Relaxed structures: Fm-3m SrO(100) on Fd-3m La2Hf2O7(110)

6 cells of SrO(100) on 1 of La2Hf2O7(110), with [011] along [1-10]; the film is strained by +4.3% and −1.7% in the plane and −0.5% along its normal. The learned potential PET-MAD placed the film on the substrate, for up to three pairs of terminations. DFT then relaxed up to 6 Å on each side of the interface, with the rest of the substrate held and the rest of the film rigid, and the same atoms of each slab alone.

The interface (20 Hf, 20 La, 112 O and 42 Sr atoms), relaxed in r2SCAN+rVV10:
194
Lattice="7.5917 0 0 0 10.7363 0 0 0 50.4" pbc="T T F"
O 1.687 8.109 6.791
O 5.905 8.106 6.796
La 3.79 9.571 7.001
Hf 7.59 9.229 7.134
O 6.118 0.011 7.35
O 1.476 0.012 7.352
O 3.797 0.723 8.629
La 1.924 6.697 8.762
La 5.668 6.697 8.761
O 3.793 8.301 8.818
O 0 2.124 8.882
O 3.796 5.185 8.872
O 0.001 5.505 8.899
O 0.002 8.545 8.946
Hf 1.805 1.203 8.952
Hf 5.788 1.2 8.952
O 2.256 2.701 10.317
O 5.335 2.703 10.314
O 1.581 10.7 10.454
O 6.01 10.699 10.456
La 7.59 4.045 10.617
Hf 3.795 4.097 10.643
Hf 0 9.323 10.844
La 3.795 9.255 10.858
O 2.236 5.364 11.14
O 5.355 5.362 11.142
O 1.579 8.074 11.13
O 6.014 8.072 11.128
O 3.796 0 12.663
La 1.898 1.342 12.663
La 5.694 1.342 12.663
O 0 2.684 12.663
O 3.796 3.165 12.663
O 0 5.849 12.663
Hf 1.898 6.71 12.663
Hf 5.694 6.71 12.663
O 3.796 7.572 12.663
O 0 10.256 12.663
O 2.238 5.368 14.221
O 5.354 5.368 14.221
O 1.558 8.052 14.221
O 6.034 8.052 14.221
La 0 4.026 14.561
Hf 3.796 4.026 14.561
Hf 0 9.394 14.561
La 3.796 9.394 14.561
O 1.558 0 14.901
O 6.034 0 14.901
O 2.238 2.684 14.901
O 5.354 2.684 14.901
O 3.796 0.481 16.459
Hf 1.898 1.342 16.459
Hf 5.694 1.342 16.459
O 0 2.203 16.459
O 3.796 4.887 16.459
O 0 5.368 16.459
La 1.898 6.71 16.459
La 5.694 6.71 16.459
O 3.796 8.052 16.459
O 0 8.533 16.459
O 1.558 0 18.017
O 6.034 0 18.017
O 2.238 2.684 18.017
O 5.354 2.684 18.017
La 0 4.026 18.357
Hf 3.796 4.026 18.357
Hf 0 9.394 18.357
La 3.796 9.394 18.357
O 2.238 5.368 18.697
O 5.354 5.368 18.697
O 1.558 8.052 18.697
O 6.034 8.052 18.697
O 3.796 0.049 20.222
La 1.921 1.428 20.24
La 5.675 1.424 20.238
O 0 5.872 20.207
Hf 1.885 6.661 20.242
Hf 5.707 6.661 20.242
O 3.796 7.565 20.243
O 0 2.732 20.308
O 3.796 3.186 20.294
O 7.591 10.303 20.258
O 2.224 5.346 21.79
O 5.368 5.346 21.789
O 1.549 8.047 21.774
O 6.043 8.046 21.774
La 3.796 9.264 22.001
Hf 0 9.332 22.096
Hf 3.796 4.119 22.336
La 7.591 4.012 22.378
O 1.621 10.698 22.483
O 5.971 10.698 22.483
O 2.248 2.715 22.64
O 5.343 2.715 22.643
Hf 1.818 1.212 23.966
Hf 5.774 1.212 23.966
La 1.895 6.768 24.049
La 5.696 6.768 24.049
O 3.796 8.219 23.973
O 0 8.653 23.997
O 0 2.111 24.066
O 3.796 5.174 24.073
O 0 5.471 24.098
O 3.796 0.828 24.32
O 1.494 0.116 25.695
O 6.098 0.116 25.695
La 3.795 9.569 25.879
O 1.713 8.104 26.035
O 5.877 8.104 26.035
Hf 0 9.328 25.972
O -0.001 9.478 28.052
Sr 1.847 0.689 28.228
Sr 5.743 0.689 28.227
O 3.795 9.521 28.204
Sr 1.887 4.121 28.288
Sr 5.701 4.121 28.287
Sr 1.897 7.529 28.343
Sr 5.693 7.529 28.343
O 3.795 2.32 28.363
O -0.001 2.365 28.438
O 3.795 5.86 28.444
O 7.59 5.843 28.475
O 1.879 0.513 30.797
O 5.711 0.513 30.797
Sr 3.795 2.323 30.834
O 1.909 4.108 30.835
O 5.68 4.108 30.835
Sr 3.795 9.499 30.807
Sr 7.591 9.486 30.833
Sr 7.59 2.337 30.868
Sr 3.795 5.883 30.885
Sr 7.591 5.881 30.892
O 1.887 7.727 30.862
O 5.703 7.727 30.862
Sr 1.897 0.535 33.4
Sr 5.693 0.535 33.4
O 3.795 2.324 33.4
O 7.591 2.324 33.4
Sr 1.897 4.114 33.4
Sr 5.693 4.114 33.4
O 3.795 5.903 33.4
O 7.591 5.903 33.4
Sr 1.897 7.692 33.4
Sr 5.693 7.692 33.4
O 3.795 9.482 33.4
O 7.591 9.482 33.4
O 1.897 0.535 35.961
O 5.693 0.535 35.961
Sr 3.795 2.324 35.961
Sr 7.591 2.324 35.961
O 1.897 4.114 35.961
O 5.693 4.114 35.961
Sr 3.795 5.903 35.961
Sr 7.591 5.903 35.961
O 1.897 7.692 35.961
O 5.693 7.692 35.961
Sr 3.795 9.482 35.961
Sr 7.591 9.482 35.961
Sr 1.897 0.535 38.522
Sr 5.693 0.535 38.522
O 3.795 2.324 38.522
O 7.591 2.324 38.522
Sr 1.897 4.114 38.522
Sr 5.693 4.114 38.522
O 3.795 5.903 38.522
O 7.591 5.903 38.522
Sr 1.897 7.692 38.522
Sr 5.693 7.692 38.522
O 3.795 9.482 38.522
O 7.591 9.482 38.522
O 1.894 0.536 41.085
O 5.69 0.536 41.085
Sr 0 2.327 41.083
Sr 3.796 2.327 41.083
O 1.894 4.115 41.085
O 5.69 4.115 41.085
Sr 0 5.906 41.083
Sr 3.796 5.906 41.083
O 1.894 7.694 41.085
O 5.69 7.694 41.085
Sr 0 9.484 41.083
Sr 3.796 9.484 41.083
O 3.793 2.319 43.545
O 7.589 2.319 43.545
O 3.793 5.898 43.545
O 7.589 5.898 43.545
O 3.793 9.477 43.545
O 7.589 9.477 43.545
Sr 1.896 0.535 43.609
Sr 5.692 0.535 43.609
Sr 1.896 4.114 43.609
Sr 5.692 4.114 43.609
Sr 1.896 7.692 43.609
Sr 5.692 7.692 43.609

The strained slab of Fm-3m SrO(100) alone (42 O and 42 Sr atoms), relaxed in r2SCAN+rVV10:
84
Lattice="7.5917 0 0 0 10.7363 0 0 0 28.8" pbc="T T F"
Sr 1.898 0.534 6.764
Sr 5.694 0.534 6.764
O 0 2.321 6.819
O 3.796 2.321 6.819
Sr 1.898 4.113 6.764
Sr 5.694 4.113 6.764
O 0 5.9 6.819
O 3.796 5.9 6.819
Sr 1.898 7.692 6.764
Sr 5.694 7.692 6.764
O 0 9.479 6.819
O 3.796 9.479 6.819
O 1.898 0.534 9.262
O 5.694 0.534 9.262
Sr 0 2.324 9.288
Sr 3.795 2.324 9.288
O 1.898 4.113 9.262
O 5.694 4.113 9.262
Sr 0 5.902 9.288
Sr 3.795 5.902 9.288
O 1.898 7.692 9.262
O 5.694 7.692 9.262
Sr 0 9.481 9.288
Sr 3.795 9.481 9.288
Sr 1.898 0.534 11.84
Sr 5.694 0.534 11.84
O 0 2.324 11.84
O 3.796 2.324 11.84
Sr 1.898 4.113 11.84
Sr 5.694 4.113 11.84
O 0 5.902 11.84
O 3.796 5.902 11.84
Sr 1.898 7.692 11.84
Sr 5.694 7.692 11.84
O 0 9.481 11.84
O 3.796 9.481 11.84
O 1.898 0.534 14.4
O 5.694 0.534 14.4
Sr 0 2.324 14.4
Sr 3.796 2.324 14.4
O 1.898 4.113 14.4
O 5.694 4.113 14.4
Sr 0 5.902 14.4
Sr 3.796 5.902 14.4
O 1.898 7.692 14.4
O 5.694 7.692 14.4
Sr 0 9.481 14.4
Sr 3.796 9.481 14.4
Sr 1.898 0.534 16.961
Sr 5.694 0.534 16.961
O 0 2.324 16.961
O 3.796 2.324 16.961
Sr 1.898 4.113 16.961
Sr 5.694 4.113 16.961
O 0 5.902 16.961
O 3.796 5.902 16.961
Sr 1.898 7.692 16.961
Sr 5.694 7.692 16.961
O 0 9.481 16.961
O 3.796 9.481 16.961
O 1.895 0.536 19.525
O 5.691 0.536 19.525
Sr 0.001 2.326 19.522
Sr 3.797 2.326 19.522
O 1.895 4.114 19.525
O 5.691 4.114 19.525
Sr 0.001 5.905 19.522
Sr 3.797 5.905 19.522
O 1.895 7.693 19.525
O 5.691 7.693 19.525
Sr 0.001 9.484 19.522
Sr 3.797 9.484 19.522
Sr 1.897 0.534 22.049
Sr 5.693 0.534 22.049
O 3.795 2.318 21.985
O 7.591 2.318 21.985
Sr 1.897 4.113 22.049
Sr 5.693 4.113 22.049
O 3.795 5.897 21.985
O 7.591 5.897 21.985
Sr 1.897 7.692 22.049
Sr 5.693 7.692 22.049
O 3.795 9.476 21.985
O 7.591 9.476 21.985
